Relaxed surfaces of TiNiGe (Pnma)

Miller indices refer to the conventional cell with roughly a = 6.2 Å, b = 3.7 Å, c = 7.1 Å. A slab's termination, or an adsorbate's site, needn't be the most stable one. Unless it was free, the lattice is the bulk crystal's, which may come from another functional.

A (101) slab (8 Ge, 8 Ni and 8 Ti atoms), relaxed in r2SCAN:
24
Lattice="3.723 0 0 0 9.4403 0 0 0 22.7787" pbc="T T F"
Ge 0.931 6.926 7.247
Ti 2.792 8.848 7.684
Ti 0.931 4.315 7.871
Ge 0.931 1.156 8.228
Ni 2.792 2.52 8.264
Ni 2.792 6.471 8.672
Ni 0.931 8.289 9.342
Ge 2.792 4.316 9.701
Ni 0.931 2.885 10.05
Ti 2.792 0.946 10.364
Ti 0.931 5.872 10.573
Ge 2.792 7.802 10.707
Ge 0.931 1.639 12.071
Ti 2.792 3.569 12.205
Ti 0.931 8.494 12.415
Ni 2.792 6.556 12.729
Ge 0.931 5.124 13.077
Ni 2.792 1.151 13.436
Ni 0.931 2.97 14.107
Ni 0.931 6.921 14.515
Ge 2.792 8.284 14.551
Ti 2.792 5.126 14.907
Ti 0.931 0.593 15.095
Ge 2.792 2.515 15.532

A (101) slab with N added as an adsorbate (16 Ge, 1 N, 16 Ni and 16 Ti atoms), relaxed in r2SCAN with the first 24 atoms held:
49
Lattice="7.4461 0 0 0 9.4403 0 0 0 22.7787" pbc="T T F"
Ge 0.931 6.926 5.997
Ge 4.654 6.926 5.997
Ti 2.792 8.848 6.434
Ti 6.515 8.848 6.434
Ti 0.931 4.315 6.621
Ti 4.654 4.315 6.621
Ge 0.931 1.156 6.978
Ge 4.654 1.156 6.978
Ni 2.792 2.52 7.014
Ni 6.515 2.52 7.014
Ni 2.792 6.471 7.422
Ni 6.515 6.471 7.422
Ni 0.931 8.289 8.092
Ni 4.654 8.289 8.092
Ge 2.792 4.316 8.451
Ge 6.515 4.316 8.451
Ni 0.931 2.885 8.8
Ni 4.654 2.885 8.8
Ti 2.792 0.946 9.114
Ti 6.515 0.946 9.114
Ti 0.931 5.872 9.323
Ti 4.654 5.872 9.323
Ge 2.792 7.802 9.457
Ge 6.515 7.802 9.457
Ge 4.654 1.646 10.809
Ge 0.931 1.652 10.806
Ti 2.826 3.588 10.948
Ti 6.481 3.588 10.948
Ti 4.654 8.507 11.131
Ti 0.931 8.508 11.156
Ni 2.803 6.546 11.509
Ni 6.505 6.546 11.509
Ge 0.931 5.152 11.727
Ge 4.654 5.141 12.001
Ni 2.789 1.174 12.156
Ni 6.518 1.174 12.156
Ni 0.931 2.981 12.828
Ni 4.654 2.943 12.853
Ni 4.654 7.043 13.24
Ni 0.931 7.056 13.265
Ge 2.807 8.352 13.251
Ge 6.501 8.352 13.251
Ti 0.931 0.618 13.828
Ti 2.487 5.064 13.823
Ti 6.821 5.064 13.823
Ti 4.654 0.602 13.858
Ge 2.789 2.465 14.266
Ge 6.519 2.465 14.266
N 0.931 5.653 14.626

A (101) slab (16 Ge, 16 Ni and 16 Ti atoms), relaxed in r2SCAN with the first 24 atoms held:
48
Lattice="7.4461 0 0 0 9.4403 0 0 0 22.7787" pbc="T T F"
Ge 0.931 6.926 5.997
Ge 4.654 6.926 5.997
Ti 2.792 8.848 6.434
Ti 6.515 8.848 6.434
Ti 0.931 4.315 6.621
Ti 4.654 4.315 6.621
Ge 0.931 1.156 6.978
Ge 4.654 1.156 6.978
Ni 2.792 2.52 7.014
Ni 6.515 2.52 7.014
Ni 2.792 6.471 7.422
Ni 6.515 6.471 7.422
Ni 0.931 8.289 8.092
Ni 4.654 8.289 8.092
Ge 2.792 4.316 8.451
Ge 6.515 4.316 8.451
Ni 0.931 2.885 8.8
Ni 4.654 2.885 8.8
Ti 2.792 0.946 9.114
Ti 6.515 0.946 9.114
Ti 0.931 5.872 9.323
Ti 4.654 5.872 9.323
Ge 2.792 7.802 9.457
Ge 6.515 7.802 9.457
Ge 0.931 1.64 10.82
Ge 4.654 1.637 10.821
Ti 2.795 3.57 10.956
Ti 6.513 3.57 10.956
Ti 0.931 8.496 11.164
Ti 4.654 8.493 11.168
Ni 2.791 6.559 11.48
Ni 6.516 6.559 11.48
Ge 0.931 5.125 11.825
Ge 4.654 5.127 11.829
Ni 2.792 1.154 12.187
Ni 6.516 1.154 12.187
Ni 0.931 2.97 12.851
Ni 4.654 2.968 12.853
Ni 0.931 6.922 13.267
Ni 4.654 6.927 13.268
Ge 2.791 8.286 13.303
Ge 6.517 8.286 13.303
Ti 2.789 5.135 13.656
Ti 6.518 5.135 13.656
Ti 0.931 0.597 13.845
Ti 4.654 0.593 13.842
Ge 2.791 2.521 14.28
Ge 6.517 2.521 14.28

A (101) slab with O added as an adsorbate (16 Ge, 16 Ni, 1 O and 16 Ti atoms), relaxed in r2SCAN with the first 24 atoms held:
49
Lattice="7.4461 0 0 0 9.4403 0 0 0 22.7787" pbc="T T F"
Ge 0.931 6.926 5.997
Ge 4.654 6.926 5.997
Ti 2.792 8.848 6.434
Ti 6.515 8.848 6.434
Ti 0.931 4.315 6.621
Ti 4.654 4.315 6.621
Ge 0.931 1.156 6.978
Ge 4.654 1.156 6.978
Ni 2.792 2.52 7.014
Ni 6.515 2.52 7.014
Ni 2.792 6.471 7.422
Ni 6.515 6.471 7.422
Ni 0.931 8.289 8.092
Ni 4.654 8.289 8.092
Ge 2.792 4.316 8.451
Ge 6.515 4.316 8.451
Ni 0.931 2.885 8.8
Ni 4.654 2.885 8.8
Ti 2.792 0.946 9.114
Ti 6.515 0.946 9.114
Ti 0.931 5.872 9.323
Ti 4.654 5.872 9.323
Ge 2.792 7.802 9.457
Ge 6.515 7.802 9.457
Ge 4.654 1.638 10.812
Ge 0.931 1.653 10.802
Ti 2.838 3.581 10.95
Ti 6.469 3.581 10.95
Ti 4.654 8.501 11.147
Ti 0.931 8.511 11.17
Ni 2.8 6.552 11.516
Ni 6.507 6.552 11.516
Ge 0.931 5.13 11.714
Ge 4.654 5.143 12.001
Ni 2.787 1.175 12.161
Ni 6.52 1.175 12.161
Ni 4.654 2.948 12.848
Ni 0.931 2.975 12.812
Ni 0.931 7.058 13.195
Ni 4.654 7.014 13.274
Ge 2.818 8.365 13.281
Ge 6.49 8.365 13.281
Ti 0.931 0.631 13.841
Ti 2.485 5.103 13.777
Ti 6.822 5.103 13.777
Ti 4.654 0.626 13.87
Ge 2.781 2.514 14.261
Ge 6.526 2.514 14.261
O 0.931 5.648 14.7

A (101) slab (16 Ge, 16 Ni and 16 Ti atoms), relaxed in HSE06+D4 with the first 24 atoms held:
48
Lattice="7.4461 0 0 0 9.4403 0 0 0 22.7787" pbc="T T F"
Ge 0.931 6.926 5.997
Ge 4.654 6.926 5.997
Ti 2.792 8.848 6.434
Ti 6.515 8.848 6.434
Ti 0.931 4.315 6.621
Ti 4.654 4.315 6.621
Ge 0.931 1.156 6.978
Ge 4.654 1.156 6.978
Ni 2.792 2.52 7.014
Ni 6.515 2.52 7.014
Ni 2.792 6.471 7.422
Ni 6.515 6.471 7.422
Ni 0.931 8.289 8.092
Ni 4.654 8.289 8.092
Ge 2.792 4.316 8.451
Ge 6.515 4.316 8.451
Ni 0.931 2.885 8.8
Ni 4.654 2.885 8.8
Ti 2.792 0.946 9.114
Ti 6.515 0.946 9.114
Ti 0.931 5.872 9.323
Ti 4.654 5.872 9.323
Ge 2.792 7.802 9.457
Ge 6.515 7.802 9.457
Ge 0.931 1.631 10.787
Ge 4.654 1.631 10.787
Ti 2.792 3.553 10.935
Ti 6.515 3.553 10.935
Ti 0.931 8.491 11.12
Ti 4.654 8.491 11.12
Ni 2.792 6.525 11.437
Ni 6.515 6.525 11.437
Ge 0.931 5.104 11.79
Ge 4.654 5.104 11.79
Ni 2.792 1.132 12.117
Ni 6.515 1.132 12.117
Ni 0.931 2.954 12.807
Ni 4.654 2.954 12.807
Ni 0.931 6.908 13.221
Ni 4.654 6.908 13.221
Ge 2.792 8.297 13.208
Ge 6.515 8.297 13.208
Ti 2.792 5.059 13.582
Ti 6.515 5.059 13.582
Ti 0.931 0.578 13.79
Ti 4.654 0.578 13.79
Ge 2.792 2.476 14.22
Ge 6.515 2.476 14.22

A (101) slab with N added as an adsorbate (16 Ge, 1 N, 16 Ni and 16 Ti atoms), relaxed in HSE06+D4 with the first 24 atoms held:
49
Lattice="7.4461 0 0 0 9.4403 0 0 0 22.7787" pbc="T T F"
Ge 0.931 6.926 5.997
Ge 4.654 6.926 5.997
Ti 2.792 8.848 6.434
Ti 6.515 8.848 6.434
Ti 0.931 4.315 6.621
Ti 4.654 4.315 6.621
Ge 0.931 1.156 6.978
Ge 4.654 1.156 6.978
Ni 2.792 2.52 7.014
Ni 6.515 2.52 7.014
Ni 2.792 6.471 7.422
Ni 6.515 6.471 7.422
Ni 0.931 8.289 8.092
Ni 4.654 8.289 8.092
Ge 2.792 4.316 8.451
Ge 6.515 4.316 8.451
Ni 0.931 2.885 8.8
Ni 4.654 2.885 8.8
Ti 2.792 0.946 9.114
Ti 6.515 0.946 9.114
Ti 0.931 5.872 9.323
Ti 4.654 5.872 9.323
Ge 2.792 7.802 9.457
Ge 6.515 7.802 9.457
Ge 0.931 1.64 10.761
Ge 4.654 1.64 10.792
Ti 2.837 3.566 10.927
Ti 6.471 3.566 10.927
Ti 0.931 8.506 11.119
Ti 4.654 8.495 11.095
Ni 2.794 6.512 11.453
Ni 6.513 6.512 11.453
Ge 0.931 5.113 11.67
Ge 4.654 5.147 11.943
Ni 2.779 1.132 12.052
Ni 6.528 1.132 12.052
Ni 0.931 2.971 12.756
Ni 4.654 2.99 12.819
Ni 0.931 7.011 13.194
Ni 4.654 7.064 13.184
Ge 2.792 8.37 13.179
Ge 6.516 8.37 13.179
Ti 0.931 0.611 13.804
Ti 4.654 0.597 13.79
Ti 2.454 5.015 13.756
Ti 6.854 5.015 13.756
Ge 2.788 2.419 14.164
Ge 6.52 2.419 14.164
N 0.931 5.591 14.569

A (101) slab with O added as an adsorbate (16 Ge, 16 Ni, 1 O and 16 Ti atoms), relaxed in HSE06+D4 with the first 24 atoms held:
49
Lattice="7.4461 0 0 0 9.4403 0 0 0 22.7787" pbc="T T F"
Ge 0.931 6.926 5.997
Ge 4.654 6.926 5.997
Ti 2.792 8.848 6.434
Ti 6.515 8.848 6.434
Ti 0.931 4.315 6.621
Ti 4.654 4.315 6.621
Ge 0.931 1.156 6.978
Ge 4.654 1.156 6.978
Ni 2.792 2.52 7.014
Ni 6.515 2.52 7.014
Ni 2.792 6.471 7.422
Ni 6.515 6.471 7.422
Ni 0.931 8.289 8.092
Ni 4.654 8.289 8.092
Ge 2.792 4.316 8.451
Ge 6.515 4.316 8.451
Ni 0.931 2.885 8.8
Ni 4.654 2.885 8.8
Ti 2.792 0.946 9.114
Ti 6.515 0.946 9.114
Ti 0.931 5.872 9.323
Ti 4.654 5.872 9.323
Ge 2.792 7.802 9.457
Ge 6.515 7.802 9.457
Ge 0.931 1.634 10.756
Ge 4.654 1.631 10.79
Ti 2.845 3.559 10.928
Ti 6.463 3.559 10.928
Ti 0.931 8.499 11.134
Ti 4.654 8.494 11.108
Ni 2.789 6.519 11.47
Ni 6.519 6.519 11.47
Ge 0.931 5.095 11.663
Ge 4.654 5.15 11.957
Ni 2.778 1.143 12.066
Ni 6.53 1.143 12.066
Ni 0.931 2.959 12.736
Ni 4.654 2.981 12.806
Ni 0.931 7.037 13.151
Ni 4.654 7.034 13.231
Ge 2.812 8.383 13.206
Ge 6.495 8.383 13.206
Ti 2.463 5.063 13.71
Ti 6.845 5.063 13.71
Ti 0.931 0.621 13.803
Ti 4.654 0.627 13.804
Ge 2.772 2.476 14.163
Ge 6.536 2.476 14.163
O 0.931 5.587 14.636
